Relaxed point defects in ZnMg4O5 (C2/m)

Each is one defect in a periodic cell, named by the atoms that it adds and removes. Nearby atoms may have rearranged, and its site needn't be the most stable one. Unless it was free, the lattice is the bulk crystal's, which may come from another functional.

One Mg vacancy (Mg71O90Zn18, charge -2), relaxed in r2SCAN:
179
Lattice="-4.2987 -7.4575 -9.7367 -4.2987 7.4575 -9.7367 9.4734 -7.4575 -4.8685" pbc="T T T"
O -0.871 -5.984 -23.111
Mg 0.014 -7.44 -21.908
O 0.898 -5.984 -20.706
O -1.721 -4.444 -20.706
O -4.325 -3.02 -20.706
Mg 1.734 -7.458 -19.473
Zn -0.836 -5.939 -19.483
Mg -3.425 -4.455 -19.479
Mg 1.746 -4.485 -19.456
Mg -0.824 -2.939 -19.542
O 2.572 -8.948 -18.243
O 0.027 -7.461 -18.234
O -2.589 -5.965 -18.242
O 2.574 -5.975 -18.236
O 0.023 -4.462 -18.226
O -2.56 -3.019 -18.223
O 2.621 -3.016 -18.226
O -5.177 -1.486 -18.239
O -7.716 0.003 -18.231
Mg 0.877 -2.967 -17.059
Mg -1.713 -1.502 -17.055
Mg 3.449 -10.424 -17.02
Mg 0.882 -8.964 -17.023
Mg -1.71 -7.455 -17.04
Mg 3.451 -7.457 -17.016
Mg 0.869 -5.958 -17.036
Mg -1.706 -4.483 -17.049
Mg 3.461 -4.486 -17.038
Mg -4.29 -2.97 -17.041
Mg -6.876 -1.502 -17.041
Mg -4.293 0.008 -17.039
Mg -6.884 1.521 -17.034
O 4.304 -11.919 -15.854
O 1.705 -10.473 -15.853
O 1.699 -7.46 -15.866
O 4.349 -5.954 -15.86
O 4.341 -8.945 -15.843
O -0.832 -5.968 -15.837
O -3.442 -4.447 -15.83
O 1.718 -4.447 -15.831
O -6.026 -3.002 -15.836
O -0.861 -3.004 -15.832
O 4.305 -3.001 -15.831
O -3.41 -1.487 -15.837
O 1.755 -1.49 -15.836
O -6.033 -0.002 -15.849
O -0.867 0 -15.843
O -3.408 1.494 -15.835
Zn 5.163 -13.397 -14.596
Mg 2.58 -11.942 -14.623
Mg 0.03 -7.458 -14.599
Zn -2.574 -5.97 -14.605
Zn 2.579 -5.952 -14.618
Mg -5.153 -4.473 -14.608
Mg 0.006 -4.472 -14.603
Mg 5.168 -4.482 -14.6
Mg -2.573 -2.983 -14.606
Mg 2.594 -2.983 -14.603
Zn -5.158 -1.492 -14.596
Zn 0.011 -1.492 -14.615
Mg -2.574 0.003 -14.605
Mg 2.592 -0.001 -14.607
Zn -5.154 1.501 -14.604
Zn 0.007 1.501 -14.607
Mg 5.15 -10.397 -14.537
Zn 2.675 -8.955 -14.493
Mg 5.154 -7.491 -14.544
O 3.405 -10.559 -13.464
O 3.407 -7.344 -13.451
O 0.843 -8.944 -13.369
O -1.698 -7.458 -13.362
O -4.315 -5.968 -13.373
O 0.82 -5.954 -13.367
O -1.705 -4.447 -13.381
O 3.467 -4.42 -13.373
O -4.286 -3.005 -13.379
O 0.879 -3.002 -13.375
O -1.737 -1.487 -13.374
O 3.427 -1.484 -13.369
O -4.28 0 -13.368
O 0.886 -0.002 -13.362
O -1.739 1.494 -13.376
O -4.276 3.014 -13.378
Mg 4.312 -11.851 -12.171
Mg 1.806 -10.38 -12.175
Mg -0.838 -8.96 -12.162
Mg 1.794 -7.491 -12.17
Mg -0.85 -5.952 -12.168
Mg 4.312 -6.02 -12.171
Mg -3.441 -4.483 -12.161
Mg 1.735 -4.498 -12.177
Mg -0.857 -2.97 -12.17
Mg 4.313 -2.972 -12.172
Mg -3.434 -1.503 -12.155
Mg 1.729 -1.502 -12.17
Mg -0.854 0.008 -12.172
Mg -3.437 1.505 -12.165
Mg 1.737 1.521 -12.177
Mg -0.845 2.976 -12.17
Mg -3.436 4.493 -12.171
O -0.036 -7.436 -10.981
O -2.558 -5.965 -10.969
O 2.613 -5.963 -10.971
O -0.005 -4.444 -10.965
O 5.157 -4.42 -10.97
O -2.587 -3.019 -10.987
O 2.572 -3.002 -10.964
O 0.03 -1.486 -10.972
O 5.197 -1.484 -10.974
O -2.587 0.02 -11.005
O 2.569 0.003 -10.98
O 0.037 1.492 -10.974
O -2.591 3.012 -10.966
O 5.22 -10.559 -10.879
O 2.491 -8.936 -10.883
O 5.218 -7.343 -10.891
Zn 5.95 -8.955 -9.85
Mg 3.471 -7.49 -9.798
Zn 0.859 -8.948 -9.732
Mg -1.718 -7.447 -9.739
Zn 0.874 -5.978 -9.741
Zn 6.045 -5.952 -9.724
Mg -1.722 -4.455 -9.732
Mg 3.457 -4.482 -9.742
Mg 0.867 -2.99 -9.734
Mg 6.03 -2.983 -9.739
Zn -1.708 -1.491 -9.742
Zn 3.45 -1.487 -9.737
Mg 0.869 0.01 -9.736
Zn -1.722 1.48 -9.734
Mg -1.716 4.468 -9.74
Zn -4.299 5.971 -9.737
O -3.34 -1.479 -8.591
O 4.283 -8.945 -8.5
O 6.925 -7.46 -8.476
O 1.739 -7.437 -8.469
O -0.886 -5.965 -8.5
O 4.276 -5.954 -8.482
O -3.426 -4.444 -8.504
O 1.743 -4.445 -8.508
O 6.907 -4.447 -8.512
O -0.822 -3.02 -8.505
O 4.32 -3.001 -8.511
O 1.705 -1.486 -8.503
O -0.812 0.022 -8.493
O -3.462 1.494 -8.503
O -0.844 3.013 -8.509
O -3.42 4.456 -8.51
Mg 7.743 -8.964 -7.32
Mg 5.174 -7.457 -7.326
Mg 2.588 -5.953 -7.309
Mg 7.756 -5.958 -7.306
Mg -0.004 -4.482 -7.304
Mg 5.164 -4.486 -7.305
Mg 2.587 -2.965 -7.303
Mg -2.655 -2.922 -7.299
Mg -0.011 -1.503 -7.312
Mg -2.642 -0.034 -7.304
Mg 0.001 1.506 -7.306
Mg -2.584 2.959 -7.297
O 8.598 -7.461 -6.109
O 6.051 -5.975 -6.107
O -1.714 -4.461 -6.094
O 3.428 -4.443 -6.096
O 0.852 -3.002 -6.097
O -1.691 -1.487 -6.105
O 3.468 -1.487 -6.101
O 0.849 -0.001 -6.111
O -1.668 1.504 -6.107
Mg 1.725 -4.464 -4.869
Mg -0.876 -2.98 -4.873
Mg 4.326 -2.98 -4.864
Zn 1.725 -1.489 -4.868
Mg -0.879 0 -4.875
O 5.164 -4.46 -3.643
O 2.598 -3.002 -3.64
O -0.018 -1.487 -3.635
Mg 0.861 0.002 -2.434
O 1.745 -1.486 -1.235
